Relaxed surfaces of ScTi4Mn2 (R-3m)

Miller indices refer to the conventional cell with roughly a = 4.6 Å, c = 20.2 Å. A slab's termination, or an adsorbate's site, needn't be the most stable one. Unless it was free, the lattice is the bulk crystal's, which may come from another functional.

A (01-15) slab (16 Mn, 8 Sc and 32 Ti atoms), relaxed in r2SCAN:
56
Lattice="4.586 0 0 0 18.7306 0 0 0 25.7317" pbc="T T F"
Mn 2.293 0.124 7.476
Mn 0 9.489 7.476
Ti 0 2.243 8.114
Ti 2.293 11.609 8.114
Sc 0 6.35 8.38
Sc 2.293 15.715 8.38
Ti 2.293 4.122 8.518
Ti 0 13.487 8.518
Ti 2.293 8.937 9.04
Ti 0 18.303 9.04
Ti 2.293 1.581 9.597
Ti 0 10.946 9.597
Mn 0 4.003 9.896
Mn 2.293 13.369 9.896
Mn 2.293 6.292 10.19
Mn 0 15.657 10.19
Ti 0 8.312 10.495
Ti 2.293 17.677 10.495
Ti 0 1.537 11.087
Ti 2.293 10.902 11.087
Sc 2.293 3.705 11.534
Sc 0 13.07 11.534
Ti 0 5.998 11.88
Ti 2.293 15.364 11.88
Ti 2.293 8.283 12.168
Ti 0 17.648 12.168
Mn 2.293 1.007 12.523
Mn 0 10.373 12.523
Mn 0 3.688 13.209
Mn 2.293 13.053 13.209
Ti 2.293 5.778 13.563
Ti 0 15.143 13.563
Ti 0 8.062 13.852
Ti 2.293 17.427 13.852
Sc 0 0.99 14.197
Sc 2.293 10.355 14.197
Ti 2.293 3.158 14.645
Ti 0 12.524 14.645
Ti 0 5.748 15.237
Ti 2.293 15.113 15.237
Mn 2.293 7.769 15.542
Mn 0 17.134 15.542
Mn 2.293 0.692 15.836
Mn 0 10.057 15.836
Ti 0 3.114 16.134
Ti 2.293 12.479 16.134
Ti 2.293 5.123 16.692
Ti 0 14.488 16.692
Ti 0 0.573 17.214
Ti 2.293 9.938 17.214
Sc 0 7.71 17.352
Sc 2.293 17.076 17.352
Ti 2.293 2.452 17.617
Ti 0 11.817 17.617
Mn 0 4.571 18.255
Mn 2.293 13.936 18.255

A (01-12) slab (12 Mn, 6 Sc and 24 Ti atoms, net moment 1.3 μB), relaxed in r2SCAN with the first 16 atoms held:
42
Lattice="4.586 0 0 0 14.2693 0 0 0 25.964" pbc="T T F"
Ti 0 0.778 11.138
Ti 0 7.913 11.138
Sc 2.293 5.661 11.664
Sc 2.293 12.795 11.664
Ti 0 3.409 12.189
Ti 0 10.544 12.189
Ti 2.293 1.265 12.758
Ti 2.293 8.4 12.758
Mn 0 6.052 13.246
Mn 0 13.186 13.246
Mn 2.293 3.796 13.77
Mn 2.293 10.93 13.77
Ti 0 1.448 14.257
Ti 0 8.582 14.257
Ti 2.293 6.439 14.826
Ti 2.293 13.573 14.826
Ti 2.293 9.117 7.762
Sc 0 13.99 7.994
Sc 0 7.047 8.109
Ti 2.293 4.976 8.712
Ti 2.293 11.997 8.739
Ti 0 10.01 9.082
Ti 0 2.652 9.168
Mn 2.293 0.414 9.547
Mn 2.293 7.469 9.588
Mn 0 5.227 10.121
Mn 0 12.411 10.156
Ti 2.293 9.926 10.529
Ti 2.293 2.918 10.62
Sc 0 4.21 15.329
Sc 0 11.356 15.251
Ti 2.293 1.942 15.926
Ti 2.293 9.092 15.929
Ti 0 14.036 16.388
Ti 0 6.917 16.457
Mn 2.293 11.756 16.829
Mn 2.293 4.588 16.996
Mn 0 9.633 17.3
Mn 0 2.289 17.467
Ti 2.293 14.197 17.805
Ti 0 12.051 18.257
Ti 2.293 10.125 18.559

A (10-11) slab (12 Mn, 6 Sc and 24 Ti atoms, net moment 0.1 μB), relaxed in r2SCAN:
42
Lattice="4.586 0 0 0 13.5123 0 0 0 26.5839" pbc="T T F"
Sc 2.293 7.091 7.536
Ti 2.293 3.772 8.138
Ti 0 9.971 8.077
Mn 2.293 1.092 8.651
Mn 0 7.804 8.912
Ti 0 5.233 9.254
Ti 2.293 11.775 9.267
Ti 0 2.386 9.525
Ti 2.293 9.081 9.639
Mn 2.293 6.365 10.172
Mn 0 13.106 10.239
Ti 2.293 3.733 10.666
Ti 0 10.407 10.698
Sc 2.293 0.839 11.354
Sc 0 7.472 11.524
Ti 0 4.566 11.943
Ti 2.293 11.452 11.908
Mn 0 1.981 12.304
Mn 2.293 8.777 12.495
Ti 0 12.702 13.016
Ti 2.293 5.935 13.074
Ti 2.293 3.164 13.507
Ti 0 9.895 13.557
Mn 2.293 0.283 14.137
Mn 0 7.134 14.243
Ti 0 4.549 14.643
Ti 2.293 11.118 14.677
Sc 0 1.636 15.031
Sc 2.293 8.219 15.272
Ti 2.293 5.33 15.93
Ti 0 12.21 15.872
Mn 0 9.507 16.338
Mn 2.293 2.709 16.395
Ti 2.293 0.004 16.956
Ti 0 6.706 17.056
Ti 0 3.86 17.325
Ti 2.293 10.824 17.317
Mn 0 1.288 17.655
Mn 2.293 8.009 17.966
Ti 2.293 5.332 18.458
Ti 0 12.62 18.5
Sc 2.293 2.031 19.036

A (10-17) slab (20 Mn, 10 Sc and 40 Ti atoms), relaxed in r2SCAN:
70
Lattice="4.586 0 0 0 22.7835 0 0 0 24.3189" pbc="T T F"
Sc 2.293 8.108 7.216
Sc 0 19.5 7.216
Ti 2.293 1.452 7.493
Ti 0 12.844 7.493
Ti 2.293 4.79 7.61
Ti 0 16.182 7.61
Ti 0 3.138 7.744
Mn 0 9.781 7.736
Ti 2.293 11.267 7.673
Ti 2.293 14.53 7.744
Mn 2.293 21.173 7.736
Ti 0 22.659 7.673
Mn 0 6.41 7.79
Mn 2.293 17.802 7.79
Ti 2.293 6.426 9.732
Mn 2.293 9.601 9.722
Ti 0 17.818 9.732
Mn 0 20.992 9.722
Mn 0 1.432 9.81
Ti 2.293 3.068 9.782
Ti 0 4.721 9.828
Ti 0 8.076 9.811
Mn 2.293 12.824 9.81
Ti 0 14.459 9.782
Ti 2.293 16.112 9.828
Ti 2.293 19.468 9.811
Sc 0 11.249 10.033
Sc 2.293 22.641 10.033
Ti 2.293 8.074 11.946
Ti 0 19.466 11.946
Mn 2.293 4.754 11.953
Mn 0 16.146 11.953
Ti 0 6.368 12.1
Ti 2.293 17.76 12.1
Sc 0 3.064 12.159
Ti 2.293 11.15 12.219
Sc 2.293 14.455 12.159
Ti 0 22.542 12.219
Mn 2.293 1.373 12.366
Ti 0 9.445 12.373
Mn 0 12.765 12.366
Ti 2.293 20.836 12.373
Sc 2.293 6.27 14.285
Sc 0 17.662 14.285
Ti 0 1.406 14.491
Ti 2.293 3.06 14.537
Mn 0 4.695 14.509
Ti 2.293 9.443 14.508
Ti 2.293 12.798 14.491
Ti 0 14.451 14.537
Mn 2.293 16.087 14.509
Ti 0 20.835 14.508
Mn 0 7.918 14.597
Ti 0 11.093 14.587
Mn 2.293 19.31 14.597
Ti 2.293 22.484 14.587
Mn 2.293 11.108 16.529
Mn 0 22.5 16.529
Ti 0 2.989 16.575
Ti 0 6.251 16.646
Mn 2.293 7.738 16.583
Ti 2.293 14.381 16.575
Ti 2.293 17.643 16.646
Mn 0 19.129 16.583
Ti 2.293 1.337 16.709
Ti 0 12.729 16.709
Ti 2.293 4.675 16.826
Ti 0 16.066 16.826
Sc 0 9.41 17.103
Sc 2.293 20.802 17.103

A (11-20) slab (20 Mn, 10 Sc and 40 Ti atoms), relaxed in r2SCAN:
70
Lattice="7.9433 0 0 -2.6478 13.2503 0 0 0 24.0721" pbc="T T F"
Sc 3.972 0 7.289
Sc -1.324 6.625 7.289
Ti 3.882 2.994 7.541
Ti 6.709 3.631 7.541
Ti -1.413 9.62 7.541
Ti 1.413 10.256 7.541
Ti 1.268 1.831 7.594
Ti 1.38 4.794 7.594
Ti 3.916 8.456 7.594
Ti 4.028 11.419 7.594
Mn 6.634 0.905 7.728
Mn 3.957 5.72 7.728
Mn 1.338 7.53 7.728
Mn -1.338 12.345 7.728
Mn 2.654 0.925 9.63
Mn -0.007 5.7 9.63
Mn 5.302 7.55 9.63
Mn 2.641 12.326 9.63
Ti 5.233 1.902 9.691
Ti 0.003 2.979 9.746
Ti 2.644 3.647 9.746
Ti 5.358 4.723 9.691
Ti -0.062 8.527 9.691
Ti 2.651 9.604 9.746
Ti 5.292 10.272 9.746
Ti 0.062 11.348 9.691
Sc 0 0 9.959
Sc 2.648 6.625 9.959
Sc 3.972 0 12.036
Mn 6.508 1.096 12.036
Ti 1.347 1.907 12.036
Ti 3.972 2.89 12.036
Ti 6.619 3.736 12.036
Ti 1.301 4.718 12.036
Mn 4.083 5.53 12.036
Sc -1.324 6.625 12.036
Mn 1.212 7.721 12.036
Ti 3.994 8.532 12.036
Ti -1.324 9.515 12.036
Ti 1.324 10.361 12.036
Ti 3.949 11.343 12.036
Mn -1.212 12.155 12.036
Sc 0 0 14.113
Sc 2.648 6.625 14.113
Ti 0.003 2.979 14.326
Ti 2.644 3.647 14.326
Ti 2.651 9.604 14.326
Ti 5.292 10.272 14.326
Mn 2.654 0.925 14.442
Ti 5.233 1.902 14.382
Ti 5.358 4.723 14.382
Mn -0.007 5.7 14.442
Mn 5.302 7.55 14.442
Ti -0.062 8.527 14.382
Ti 0.062 11.348 14.382
Mn 2.641 12.326 14.442
Mn 6.634 0.905 16.344
Mn 3.957 5.72 16.344
Mn 1.338 7.53 16.344
Mn -1.338 12.345 16.344
Ti 1.268 1.831 16.478
Ti 3.882 2.994 16.531
Ti 6.709 3.631 16.531
Ti 1.38 4.794 16.478
Ti 3.916 8.456 16.478
Ti -1.413 9.62 16.531
Ti 1.413 10.256 16.531
Ti 4.028 11.419 16.478
Sc 3.972 0 16.783
Sc -1.324 6.625 16.783

A (02-27) slab (16 Mn, 8 Sc and 32 Ti atoms, net moment 4.1 μB), relaxed in r2SCAN with the first 21 atoms held:
56
Lattice="4.586 0 0 2.293 16.1694 0 0 0 27.9219" pbc="T T F"
Mn 2.293 2.374 12.331
Mn 4.586 4.69 12.336
Ti 4.586 9.305 12.332
Sc 2.293 11.617 12.334
Ti 4.586 13.929 12.335
Ti 2.293 16.146 12.27
Ti 2.293 7.088 12.397
Ti 4.586 6.923 13.898
Ti 2.293 0.082 13.959
Sc 4.586 2.394 13.961
Ti 2.293 4.706 13.963
Mn 2.293 9.321 13.959
Mn 4.586 11.637 13.963
Ti 2.293 14.034 14.024
Ti 4.586 13.87 15.525
Mn 4.586 0.098 15.586
Mn 2.293 2.414 15.59
Ti 2.293 7.028 15.587
Sc 4.586 9.341 15.588
Ti 2.293 11.653 15.59
Ti 4.586 4.811 15.652
Mn 2.293 0.33 7.543
Ti 4.586 2.309 7.683
Ti 2.293 4.449 7.678
Sc 4.586 13.725 8.881
Mn 4.586 4.556 9.117
Mn 2.293 7.026 9.084
Ti 2.293 16.143 9.059
Ti 2.293 2.353 9.239
Ti 4.586 9.293 9.214
Ti 2.293 11.589 9.253
Ti 4.586 16.098 10.619
Sc 2.293 4.758 10.704
Ti 4.586 7.012 10.702
Ti 2.293 9.224 10.694
Mn 4.586 11.605 10.708
Mn 2.293 13.881 10.674
Ti 4.586 2.308 10.751
Ti 4.586 2.396 17.136
Sc 2.293 0.101 17.16
Ti 2.293 4.857 17.231
Mn 2.293 9.302 17.232
Mn 4.586 7.046 17.262
Ti 4.586 11.782 17.262
Ti 2.293 13.93 17.276
Ti 2.293 2.53 18.665
Ti 4.586 9.34 18.662
Ti 2.293 11.609 18.706
Mn 4.586 0.143 18.758
Ti 4.586 4.674 18.848
Mn 4.586 14.046 18.813
Sc 2.293 7.158 19.032
Ti 2.293 0.257 20.214
Ti 4.586 2.187 20.254
Sc 2.293 14.224 20.442
Mn 2.293 4.342 20.515

A (11-26) slab (24 Mn, 12 Sc and 48 Ti atoms), relaxed in r2SCAN:
84
Lattice="7.9433 0 0 -2.6478 16.1152 0 0 0 26.6253" pbc="T T F"
Ti 5.08 2.106 7.778
Sc 3.884 6.231 7.759
Ti 0.482 10.621 7.795
Mn 6.393 7.587 8.376
Mn 1.139 15.48 8.408
Ti 2.55 3.553 8.619
Ti 5.372 11.556 8.627
Ti 3.852 16.048 8.809
Ti 1.28 7.981 8.866
Sc -0.225 5.011 9.067
Mn -0.178 12.553 9.194
Sc 2.605 13.019 9.165
Ti 1.347 0.795 9.288
Mn 4.951 4.294 9.31
Ti 3.967 9.024 9.283
Ti -1.169 9.649 9.842
Ti 4 1.561 9.981
Mn 2.494 5.774 10.094
Mn 5.256 13.945 10.131
Ti 6.732 2.367 10.159
Ti 1.51 10.464 10.25
Ti 5.072 6.717 10.528
Ti -0.094 14.811 10.695
Mn 1.301 3.199 10.855
Mn 4.063 11.26 10.858
Ti -0.128 7.274 11.028
Ti 2.629 15.392 11.069
Ti 2.564 8.129 11.482
Ti -0.037 0.242 11.565
Sc -1.308 11.896 11.636
Mn 6.636 4.66 11.73
Sc 3.864 3.897 11.785
Mn 1.452 12.778 11.828
Ti 5.238 9.04 12.152
Ti 2.572 1.022 12.257
Mn 0.123 9.629 12.421
Mn 5.409 1.664 12.537
Ti 3.999 13.501 12.535
Ti 1.286 5.438 12.557
Ti -1.35 14.407 13.137
Ti 3.958 6.497 13.175
Sc 2.663 10.579 13.258
Sc -0.016 2.694 13.36
Ti 6.63 6.775 13.443
Ti 1.346 14.981 13.481
Ti 1.358 7.835 14.06
Mn 5.18 11.611 14.082
Ti 3.939 15.888 14.083
Mn 2.522 3.647 14.2
Ti 0.072 12.25 14.36
Ti 5.35 4.232 14.467
Mn 1.191 0.494 14.79
Sc -1.221 9.376 14.835
Mn 3.951 8.612 14.889
Sc 3.951 1.378 14.983
Ti 0.082 5.143 15.138
Ti 2.681 13.03 15.053
Ti 5.31 13.998 15.549
Ti 2.773 6.002 15.591
Mn 6.524 2.012 15.759
Mn 1.343 10.075 15.762
Ti 0.091 14.576 15.923
Ti 5.517 6.555 16.091
Ti 1.132 2.808 16.369
Mn 0.151 7.5 16.524
Ti 3.856 10.906 16.46
Mn 2.683 15.443 16.487
Ti -1.355 11.713 16.637
Ti 3.811 3.625 16.777
Ti 6.619 4.246 17.333
Mn 5.636 8.979 17.31
Ti 1.298 12.479 17.33
Mn 2.822 0.717 17.424
Sc 0.038 0.254 17.453
Sc 2.869 8.263 17.553
Ti 1.364 5.291 17.752
Ti 4.088 13.34 17.809
Ti 5.216 1.717 17.992
Ti 0.095 9.722 17.999
Mn 4.194 5.687 18.242
Mn -1.142 13.91 18.21
Ti 2.16 2.649 18.823
Ti 5.508 11.168 18.841
Sc 6.706 7.042 18.86
